Relaxed crystal structures

SrCaCdP2 (Cmc21), relaxed in HSEsol:
{"group": "Cmc2_1", "cell": {"a": 4.234, "b": 16.592, "c": 6.914}, "sites": [["Sr", "4a", 0, 0.1997, 0], ["Ca", "4a", 0, 0.0303, 0.3224], ["Cd", "4a", 0, 0.4029, 0.1579], ["P", "4a", 0, 0.1726, 0.551], ["P", "4a", 0, 0.4417, 0.5317]]}

CaIn2P2 (P63/mmc), relaxed in HSEsol:
{"group": "P6_3/mmc", "cell": {"a": 4.006, "c": 17.305}, "sites": [["Ca", "2a", 0, 0, 0], ["In", "4f", "2/3", "1/3", 0.1702], ["P", "4f", "1/3", "2/3", 0.1029]]}

CaCd2P2 (P-3m1), relaxed in HSEsol:
{"group": "P-3m1", "cell": {"a": 4.25, "c": 6.953}, "sites": [["Ca", "1a", 0, 0, 0], ["Cd", "2d", "1/3", "2/3", 0.6377], ["P", "2d", "1/3", "2/3", 0.2407]]}

Ca3InP3 (Pnma), relaxed in HSEsol:
{"group": "Pnma", "cell": {"a": 11.954, "b": 4.11, "c": 13.375}, "sites": [["Ca", "4c", 0.2691, 0.25, 0.2893], ["Ca", "4c", 0.5656, 0.25, 0.3979], ["Ca", "4c", 0.3464, 0.25, 1.0048], ["In", "4c", 0.5513, 0.25, 0.8003], ["P", "4c", 0.6036, 0.25, 0.6136], ["P", "4c", 0.7536, 0.25, 0.8712], ["P", "4c", 0.0502, 0.25, 0.3674]]}

Ca2CuZn2P3 (P63/mmc), relaxed in HSEsol:
{"group": "P6_3/mmc", "cell": {"a": 4.004, "c": 21.227}, "sites": [["Ca", "4e", 0, 0, 0.1589], ["Cu", "2d", "2/3", "1/3", 0.25], ["Zn", "4f", "1/3", "2/3", 0.0424], ["P", "4f", "2/3", "1/3", 0.0757], ["P", "2c", "1/3", "2/3", 0.25]]}

SrCaIn4P4 (P-3m1), relaxed in HSEsol:
{"group": "P-3m1", "cell": {"a": 4.041, "c": 17.517}, "sites": [["Ca", "1a", 0, 0, 0], ["Sr", "1b", 0, 0, 0.5], ["In", "2d", "2/3", "1/3", 0.1669], ["In", "2d", "2/3", "1/3", 0.3245], ["P", "2d", "1/3", "2/3", 0.1012], ["P", "2d", "1/3", "2/3", 0.3893]]}

CaCd2AsP (P3m1), relaxed in HSEsol:
{"group": "P3m1", "cell": {"a": 4.31, "c": 7.03}, "sites": [["Ca", "1a", 0, 0, 0], ["Cd", "1b", "1/3", "2/3", 0.6255], ["Cd", "1c", "2/3", "1/3", 0.3547], ["P", "1b", "1/3", "2/3", 0.2367], ["As", "1c", "2/3", "1/3", 0.7588]]}

CaCu4P2 (R-3m), relaxed in HSEsol:
{"group": "R-3m", "cell": {"a": 3.994, "c": 22.082}, "sites": [["Ca", "3a", 0, 0, 0], ["Cu", "6c", 0, 0, 0.143], ["Cu", "6c", 0, 0, 0.4303], ["P", "6c", 0, 0, 0.2493]]}

CaCu4P2 (P42/mnm), relaxed in HSEsol:
{"group": "P4_2/mnm", "cell": {"a": 7.195, "c": 3.796}, "sites": [["Ca", "2b", 0, 0, 0.5], ["Cu", "8i", 0.3356, 0.9141, 0], ["P", "4f", 0.2201, 0.2201, 0]]}

CaCd2AsP (P2/m), relaxed in HSEsol:
{"group": "P2/m", "cell": {"a": 7.462, "b": 4.311, "c": 7.036, "beta": 90.08}, "sites": [["Ca", "1a", 0, 0, 0], ["Ca", "1e", 0.5, 0.5, 0], ["Cd", "2m", 0.338, 0, 0.6328], ["Cd", "2n", 0.8275, 0.5, 0.6389], ["P", "2m", 0.3342, 0, 0.2403], ["As", "2n", 0.8335, 0.5, 0.2386]]}

CaCd2AsP (P-3m1), relaxed in HSEsol:
{"group": "P-3m1", "cell": {"a": 4.31, "c": 14.06}, "sites": [["Ca", "1a", 0, 0, 0], ["Ca", "1b", 0, 0, 0.5], ["Cd", "2d", "1/3", "2/3", 0.3125], ["Cd", "2d", "2/3", "1/3", 0.1772], ["P", "2d", "1/3", "2/3", 0.1179], ["As", "2d", "2/3", "1/3", 0.379]]}
